Relaxed structures: amorphous Zr59Ta34Hf7 oxide

A learned potential made each cell by melting and quenching, and DFT then relaxed it at 0 K.

A cell of the glass, with its volume free (Hf2O67Ta10Zr19), relaxed in r2SCAN+rVV10:
98
Lattice="10.7827 0 0 0 10.7827 0 0 0 10.7827" pbc="T T T"
O 6.854 1.205 0.078
Zr 2.828 2.398 0.189
O 10.065 5.248 0.338
O 10.213 2.296 0.413
Ta 7.272 10.104 0.483
Zr 1.217 5.645 0.703
O 0.251 7.676 0.89
O 8.195 8.521 0.875
Ta 4.239 9.235 1.004
O 3.524 0.254 1.105
Zr 6.164 5.79 1.339
O 8.657 0.18 1.53
Ta 10.425 0.768 1.451
O 6.599 3.597 1.615
Zr 9.27 3.73 1.557
O 4.849 7.409 1.554
O 1.529 1.715 1.84
O 5.873 10.015 1.93
O 8.17 5.855 1.967
O 0.577 4.156 2.066
O 3.436 3.209 2.226
O 2.221 6.53 2.21
O 0.72 10.093 2.287
O 3.026 8.921 2.585
Zr 2.536 0.236 2.924
Zr 0.934 8.12 2.872
O 4.985 5.206 2.965
O 10.099 1.815 3.073
Zr 5.263 3.074 3.143
O 6.861 1.719 3.386
Ta 1.724 3.333 3.372
O 4.457 0.86 3.52
Zr 3.839 6.854 3.514
O 8.854 3.88 3.7
O 10.557 6.662 3.672
O 7.79 9.62 3.707
Ta 6.278 0.042 3.803
Zr 8.643 5.838 4.072
O 5.332 8.281 4.138
O 2.28 1.81 4.325
O 2.621 4.825 4.306
O 6.818 5.788 4.687
O 2.097 7.512 4.725
O 0.007 9.312 4.681
O 0.433 3.79 4.803
O 2.624 10.214 4.911
Ta 9.636 2.418 5.071
O 4.883 2.957 5.121
Ta 9.032 9.671 5.145
O 8.646 0.735 5.213
Zr 0.832 5.875 5.44
O 8.215 7.824 5.363
O 5.735 0.171 5.594
O 4.478 6.281 5.568
Ta 6.089 7.347 5.611
Zr 3.828 0.924 5.732
O 9.613 5.624 5.947
O 0.205 1.508 6.046
Zr 3.785 4.296 6.134
Zr 1.75 9.037 6.34
O 8.754 3.182 6.52
O 0.32 7.485 6.685
O 2.911 2.483 6.866
O 2.136 5.317 6.956
O 5.575 8.631 6.975
O 9.013 9.438 7.079
O 7.041 6.602 7.251
Zr 9.133 7.126 7.279
O 3.367 10.398 7.317
Zr 1.108 2.043 7.815
O 4.514 4.723 7.914
O 2.62 7.959 7.905
O 0.69 9.912 8.003
O 0.264 3.721 8.273
O 9.69 1.44 8.496
Zr 9.064 3.6 8.538
Zr 4.398 8.98 8.472
O 6.801 3.542 8.638
Hf 2.961 5.875 8.718
Ta 9.608 10.392 8.738
Zr 6.266 5.603 8.801
O 8.83 5.658 8.753
O 4.63 6.969 9.07
O 9.775 8.093 9.173
O 7.912 10.12 9.44
O 1.82 1.501 9.588
O 1.316 6.607 9.652
Zr 1.062 8.618 9.696
O 4.581 2.271 10.18
O 5.49 9.463 10.264
O 2.515 4.464 10.361
O 7.058 6.628 10.393
O 2.946 8.909 10.375
O 10.632 10.3 10.439
Ta 6.348 2.947 10.458
O 8.267 3.604 10.532
O 5.39 4.762 10.577
Hf 9.018 6.941 10.723

A cell of the glass, with its volume free (Hf2O70Ta12Zr18), relaxed in r2SCAN+rVV10:
102
Lattice="10.8378 0 0 0 10.8378 0 0 0 10.8378" pbc="T T T"
O 9.099 3.651 0.031
O 2.825 7.831 0.111
O 4.877 9.08 0.11
Zr 7.787 1.857 0.274
O 9.46 6.271 0.381
O 6.637 7.318 0.35
Zr 7.006 9.425 0.597
Ta 10.556 4.653 0.967
O 6.396 0.414 1.169
O 4.616 6.057 1.174
O 1.153 3.328 1.296
Zr 2.893 9.801 1.284
Zr 10.515 7.902 1.37
O 7.034 5.149 1.51
O 8.791 8.983 1.604
O 1.865 0.79 1.652
O 9.302 1.619 1.696
O 3.932 2.35 1.681
O 6.821 2.682 1.851
O 0.365 6.003 2.175
Ta 6.046 6.743 2.425
O 1.507 8.807 2.382
O 9.284 4.324 2.564
O 6.422 8.778 2.607
O 4.242 10.303 2.603
Zr 5.347 1.341 2.715
Zr 2.345 2.63 2.924
Ta 7.259 4.098 3.139
O 7.909 6.863 3.279
O 4.452 7.377 3.312
Ta 9.75 1.216 3.439
O 10.649 10.467 3.418
O 2.815 4.552 3.512
O 10.155 7.929 3.468
O 5.849 5.246 3.656
Zr 8.373 9.009 3.721
O 8.086 0.278 3.894
Zr 9.732 5.954 3.92
O 0.599 2.192 4.036
O 6.355 2.667 4.159
O 3.547 1.749 4.295
Zr 4.863 9.012 4.28
Zr 0.987 9.091 4.437
O 5.602 0.251 4.664
O 1.346 7.095 4.672
O 0.247 4.659 4.818
O 8.211 4.669 4.755
Ta 2.027 5.37 4.957
O 3.013 9.913 4.951
O 9.177 2.184 5.106
O 6.831 8.766 5.148
O 9.732 9.198 5.425
Zr 7.145 1.587 5.683
Ta 3.979 0.684 5.841
Ta 0.192 2.848 5.968
O 9.384 6.628 5.973
O 2.067 3.658 6.067
O 4.617 7.71 6.057
O 0.312 1.002 6.465
O 5.222 1.889 6.631
Zr 7.986 5.111 6.713
O 2.736 5.999 6.675
O 1.01 9.131 6.683
O 9.712 3.89 6.87
O 7.559 0.029 6.973
O 6.505 6.469 7.032
Ta 10.055 8.157 7.001
O 7.134 3.296 7.08
Zr 6.444 8.695 7.103
O 4.905 10.134 7.058
O 2.772 0.948 7.29
O 4.416 4.423 7.423
Ta 4.556 6.404 7.449
O 8.385 8.459 7.886
Ta 1.193 10.83 7.874
O 0.808 3.058 7.956
Hf 2.419 4.316 8.14
O 0.272 6.967 8.084
O 10.219 9.972 8.294
Zr 5.511 2.977 8.508
O 4.858 8.026 8.581
O 8.619 5.198 8.701
O 2.543 9.575 8.687
Ta 8.455 10.623 8.652
O 8.846 1.681 8.908
Zr 9.89 3.555 8.9
O 3.133 6.176 9.086
Hf 4.616 10.244 9.138
O 5.615 1.144 9.225
Zr 1.672 7.833 9.236
O 6.714 9.647 9.176
O 3.37 3.079 9.385
O 5.644 5.742 9.386
O 0.969 0.963 9.496
O 6.788 3.43 10.026
O 0.537 4.599 9.964
Zr 7.496 5.418 10.403
O 3.405 0.289 10.526
Ta 4.596 7.082 10.496
O 0.414 8.607 10.524
O 8.422 10.722 10.574
Zr 2.248 1.876 10.775

A cell of the glass, with its volume free (Hf3O69Ta10Zr19), relaxed in r2SCAN+rVV10:
101
Lattice="10.9223 0 0 0 10.9223 0 0 0 10.9223" pbc="T T T"
O 7.097 2.339 0.008
O 0.939 1.996 0.081
O 9.367 4.24 0.143
Zr 5.299 8.588 0.094
O 3.3 5.017 0.195
O 6.415 4.673 0.443
O 1.173 4.189 0.967
O 1.802 10.379 0.971
O 9.452 1.47 1.123
Ta 10.503 2.99 1.129
O 5.251 6.635 1.228
O 7.074 8.701 1.215
Zr 0.802 8.728 1.351
O 5.691 0.96 1.509
Ta 1.918 5.837 1.515
O 2.677 7.689 1.549
O 9.681 8.43 1.631
Hf 7.595 1.612 1.904
Ta 6.594 5.478 2.175
O 4.775 9.272 2.259
O 3.253 2.312 2.408
O 7.532 3.612 2.451
O 0.454 6.419 2.56
O 7.974 10.636 2.633
O 8.279 6.127 2.669
Zr 4.131 0.575 2.903
O 10.688 3.2 2.927
O 3.131 5.483 2.975
Zr 4.113 7.404 3.049
Ta 6.698 9.176 3.056
Zr 9.726 7.366 3.402
O 6.113 7.324 3.473
O 0.413 8.977 3.465
O 5.618 4.611 3.612
O 2.557 10.603 3.817
Zr 3.641 3.576 3.908
O 8.027 1.764 4.023
O 10.605 0.756 4.13
O 8.258 8.742 4.183
O 5.909 10.475 4.296
O 4.593 1.762 4.487
Zr 7.409 3.598 4.571
Zr 8.677 10.851 4.645
O 3.478 7.989 4.763
Ta 0.982 10.285 4.775
Zr 0.011 2.753 4.896
O 1.841 3.618 4.888
O 9.32 4.192 4.864
O 10.18 6.941 5.39
O 3.993 4.387 5.844
O 10.082 9.946 5.79
O 1.442 1.066 5.898
O 6.475 2.526 6.064
Zr 5.62 0.643 6.171
O 7.25 4.886 6.269
O 1.405 9.164 6.34
O 7.614 0.046 6.411
Zr 9.244 5.449 6.502
O 3.801 10.535 6.509
O 9.836 2.067 6.582
Zr 3.395 8.329 6.65
O 0.171 4.21 6.738
Zr 2.263 4.675 6.922
O 2.463 6.564 7
Zr 10.175 8.411 7.036
O 5.367 8.523 6.954
Hf 5.446 3.931 7.146
O 8.398 7.272 7.111
O 4.178 2.059 7.215
Ta 2.658 0.95 7.337
O 5.25 5.838 7.778
Zr 6.579 7.374 7.996
O 10.916 6.797 8.132
O 1.596 2.425 8.2
Ta 10.422 2.848 8.193
Zr 8.328 0.394 8.444
O 6.192 0.794 8.444
O 9.254 4.685 8.506
O 9.192 9.443 8.46
O 3.408 4.355 8.634
O 8.527 2.494 8.835
O 2.26 10.694 8.778
O 10.42 0.997 8.941
O 5.939 3.491 9.069
O 0.599 4.252 9.377
O 7.085 5.738 9.353
O 4.468 7.392 9.644
Ta 10.518 5.97 9.735
O 6.857 8.474 9.663
Ta 7.684 4.008 9.875
Zr 4.903 5.464 9.889
Hf 0.945 0.133 10.202
Zr 2.376 3.398 10.217
Ta 5.594 1.201 10.251
O 3.928 2.062 10.257
O 9.111 6.996 10.293
O 7.856 10.841 10.328
O 4.829 10.417 10.446
O 10.749 9.464 10.545
Zr 8.666 8.968 10.726
O 0.898 6.772 10.9

A cell of the glass, with its volume free (Hf2O67Ta10Zr19), relaxed in r2SCAN+rVV10:
98
Lattice="10.8653 0 0 0 10.8653 0 0 0 10.8653" pbc="T T T"
O 8.554 5.557 0.042
Zr 0.548 7.872 0.204
O 10.857 0.935 0.38
O 3.668 10.328 0.367
Zr 8.811 0.194 0.566
O 6 3.857 0.583
O 3.719 5.396 0.647
Zr 4.384 7.498 0.562
Ta 2.116 4.311 0.698
O 2.675 2.449 0.977
O 0.246 3.636 0.968
Hf 1.99 0.435 1.067
O 9.319 9.202 1.126
Hf 6.996 5.545 1.245
O 5.648 8.714 1.389
O 6.977 0.265 1.493
O 1.317 9.456 1.483
Ta 6.843 2.364 1.644
O 4.997 1.82 1.856
O 8.933 1.76 2.023
Zr 5.08 10.492 1.956
O 0.202 7.276 2.189
O 3.066 7.329 2.309
Ta 10.49 2.737 2.436
O 5.486 6.319 2.367
O 7.601 3.994 2.507
O 2.422 4.353 2.676
O 8.197 6.432 2.677
O 3.168 0.244 2.775
O 1.112 1.711 2.912
Zr 9.338 8.193 2.882
Zr 3.34 2.383 3.047
Zr 3.946 5.717 3.331
Zr 1.655 8.429 3.312
O 10.081 4.175 3.53
O 6.725 1.683 3.684
O 4.744 3.788 3.708
O 10.795 9.353 3.876
O 5.364 10.253 4.041
O 7.84 9.041 4.093
Ta 8.445 5.061 4.157
O 9.161 0.496 4.657
O 9.401 6.911 4.683
O 3.237 8.754 4.723
Zr 7.338 0.071 4.928
O 4.14 1.606 4.889
O 7.468 3.695 4.996
O 1.404 7.011 5.003
Ta 5.839 2.735 5.14
O 6.941 6.07 5.244
O 4.166 6.229 5.287
Ta 3.87 10.505 5.309
O 2.008 0.119 5.38
Zr 0.042 10.763 5.514
O 10.806 2.092 5.749
Zr 7.78 7.881 5.742
O 9.465 4.805 5.889
Zr 10.714 6.478 6.293
O 6.59 1.49 6.382
O 5.147 3.963 6.414
Zr 2.87 7.437 6.421
O 10.606 8.844 6.478
O 1.003 4.554 6.7
Ta 5.57 5.765 6.762
O 5.936 7.771 6.826
O 7.763 9.728 6.773
O 5.018 10.263 6.76
Ta 10.24 3.336 6.928
O 8.974 7.233 7.251
O 2.824 9.181 7.376
O 10.725 0.185 7.571
O 1.377 6.863 7.731
O 8.694 2.663 7.779
O 4.045 5.986 7.957
O 6.735 5.374 8.22
Ta 6.145 9.267 8.237
Zr 9.677 9.155 8.271
O 10.096 5.159 8.392
Zr 7.082 1.877 8.684
O 0.405 2.734 8.65
Zr 1.288 5.047 8.659
O 5.518 2.98 8.951
O 7.62 8.368 9.04
O 6.385 0.058 9.053
Zr 8.473 6.252 9.123
Ta 0.274 0.926 9.257
Zr 2.809 9.582 9.327
O 9.186 0.097 9.444
O 4.756 8.667 9.369
O 0.641 9.563 9.538
O 9.997 7.614 9.639
O 2.118 0.704 9.666
O 2.785 4.019 9.672
Zr 4.863 4.636 9.747
O 2.52 7.911 10.435
O 5.857 6.337 10.519
O 7.642 2.004 10.707
O 1.069 5.752 10.661

A cell of the glass, with its volume free (Hf2O70Ta12Zr18), relaxed in r2SCAN+rVV10:
102
Lattice="10.9542 0 0 0 10.9542 0 0 0 10.9542" pbc="T T T"
O 6.877 8.602 0.003
Zr 8.18 1.189 0.114
O 0.92 9.353 0.275
O 3.909 8.855 0.359
O -0.001 6.034 0.68
O 1.01 3.765 0.772
O 7.875 6.358 0.842
O 9.36 8.508 0.794
O 5.254 10.882 0.942
O 2.536 6.825 0.97
O 2.719 1.642 1.172
O 6.845 2.369 1.245
O 9.246 4.014 1.397
Zr 7.249 4.498 1.456
Zr 4.873 1.691 1.707
Zr 2.242 8.724 1.743
Zr 10.332 10.14 1.685
O 8.24 10.879 1.799
O 3.197 4.502 1.959
Zr 7.786 8.123 2.02
Zr 1.343 5.536 2.213
O 10.551 1.429 2.284
O 1.24 10.309 2.609
O 5.943 5.559 2.707
O 0.816 7.626 2.724
Hf 1.539 1.322 2.836
O 6.486 9.213 3.16
O 5.135 3.046 3.28
Zr 9.919 3.215 3.264
O 3.576 8.57 3.29
O 9.305 9.186 3.299
O 1.105 3.351 3.386
O 3.647 0.82 3.473
Ta 4.216 4.81 3.482
O 10.634 5.434 3.482
O 7.925 4.113 3.65
O 8.228 6.856 3.596
O 6.053 0.671 3.68
Ta 7.806 10.787 3.734
O 2.783 6.128 3.9
O 8.613 1.527 4.166
Hf 4.813 9.927 4.203
Zr 10.338 7.268 4.264
Ta 7.036 5.66 4.589
O 1.074 1.151 4.74
O 3.379 3.613 4.816
Ta 4.542 1.937 4.978
O 5.207 5.585 5.046
Ta 2.913 7.746 5.104
O 10.175 3.277 5.255
O 1.107 7.67 5.374
O 2.783 9.689 5.361
O 7.948 9.966 5.379
Zr 1.393 3.07 5.511
O 4.992 8.401 5.489
O 4.989 0.143 5.905
O 6.082 2.455 5.896
Zr 8.231 2.644 5.907
O 7.563 4.548 6.132
O 9.839 6.549 6.126
O 7.254 6.93 6.066
O 3.056 1.706 6.21
O 10.594 10.118 6.253
Zr 1.521 10.888 6.39
O 1.689 4.699 6.743
O 3.48 6.945 6.788
O 7.912 1.021 7.082
O 0.724 1.951 7.147
Zr 8.885 10.126 7.213
Zr 5.81 7.775 7.27
Zr 8.657 5.728 7.379
O 9.26 3.479 7.643
Zr 5.921 0.641 7.652
O 6.723 9.529 7.683
Ta 2.981 5.389 7.842
O 4.925 5.197 8.04
O 1.694 10.162 8.237
O 9.914 0.556 8.496
O 5.762 2.475 8.534
O 7.386 6.941 8.523
Ta 10.518 2.389 8.565
O 9.61 8.877 8.866
O 4.599 10.798 8.976
O 3.122 3.855 9.16
O 2.373 6.541 9.208
O 4.865 8.092 9.167
O 0.552 3.919 9.33
O 9.461 5.729 9.415
Ta 5.285 3.932 9.547
Zr 0.241 10.145 9.522
O 7.008 0.197 9.835
O 1.217 1.48 9.833
Zr 8.525 7.535 10.098
O 9.4 2.681 10.231
Ta 5.467 9.829 10.326
O 6.926 4.232 10.367
Ta 3.746 7.077 10.434
Ta 2.242 2.808 10.618
Ta 10.292 4.574 10.747
O 4.797 5.645 10.782
O 9.945 0.147 10.937
O 4.377 2.832 10.932

A cell of the glass, with its volume free (Hf2O67Ta10Zr19), relaxed in r2SCAN+rVV10:
98
Lattice="10.7727 0 0 0 10.7727 0 0 0 10.7727" pbc="T T T"
O 4.679 7.581 0.06
Zr 1.207 0.182 0.304
Zr 4.789 3.112 0.34
O 1.026 8.983 0.276
O 6.987 2.374 0.404
O 9.621 7.382 0.377
O 10.007 0.427 0.721
O 1.224 3.962 0.67
Zr 8.799 9.452 0.663
Ta 5.939 0.238 0.928
O 6.248 5.825 1.15
Zr 8.368 5.867 1.196
O 9.37 4.086 1.36
Zr 8.845 2.029 1.475
O 7.485 8.001 1.614
Ta 5.634 7.591 1.691
O 4.956 9.557 1.706
O 7.655 0.204 1.783
O 2.098 0.972 1.821
Zr 0.743 7.636 1.884
O 4.966 1.537 1.979
O 3.956 3.746 2.206
Ta 0.376 4.215 2.304
O 10.077 9.16 2.312
O 10.184 6.086 2.377
O 2.374 8.705 2.601
O 10.472 2.3 2.709
O 1.781 5.742 2.654
O 7.568 2.873 2.992
O 4.328 6.908 2.962
Zr 3.295 1.902 3.076
O 8.004 5.579 3.372
O 1.798 3.328 3.642
Zr 3.436 5.112 3.553
Ta 3.815 8.951 3.733
O 5.831 8.69 3.82
O 0.309 7.663 3.993
O 10.234 4.379 4.124
O 3.654 0.032 4.177
Ta 9.733 6.302 4.386
Zr 10.244 9.545 4.382
Ta 7.569 3.963 4.451
O 5.726 4.614 4.521
O 8.545 7.895 4.734
Zr 0.066 2.405 4.826
O 8.515 10.487 4.786
O 4.065 2.586 4.901
O 0.603 0.423 4.973
O 8.847 2.448 5.192
O 3.326 8.199 5.338
Ta 7.092 9.085 5.263
O 6.187 0.181 5.393
O 3.519 5.256 5.637
O 8.584 5.225 5.829
O 0.202 6.09 5.892
Zr 4.386 0.854 6.026
O 6.597 2.917 6.086
Ta 4.923 3.946 6.273
O 10.579 9.01 6.28
Hf 7.887 1.102 6.418
O 5.941 8.087 6.439
O 0.341 3.337 6.593
Zr 4.063 7.019 6.911
O 2.622 0.364 6.992
O 7.684 9.81 7.068
Ta 10.062 5.07 7.165
Zr 0.724 10.402 7.206
O 9.911 0.997 7.281
O 4.151 2.587 7.384
O 5.338 5.435 7.474
O 5.035 0.135 7.842
O 8.857 3.644 7.951
O 7.355 1.528 8.329
O 9.629 6.487 8.271
O 4.288 8.465 8.33
O 1.365 8.795 8.447
Zr 6.274 9.242 8.413
O 2.893 6.373 8.469
Zr 10.609 2.49 8.556
O 0.572 4.43 8.73
Hf 3.484 1.079 8.885
O 1.183 1.048 9.124
O 6.796 7.442 9.089
O 5.814 3.708 9.34
Ta 7.622 3.044 9.381
Zr 10.549 7.838 9.367
O 9.463 9.429 9.501
Zr 5.896 5.826 9.697
Zr 2.877 8.232 9.8
Zr 2.239 4.881 9.896
O 3.095 2.803 9.958
O 7.808 5.03 10.12
O 3.034 10.27 10.1
O 9.36 2.454 10.162
O 5.005 1.171 10.261
O 6.818 9.913 10.339
O 4.122 5.045 10.606
O 1.527 6.705 10.651
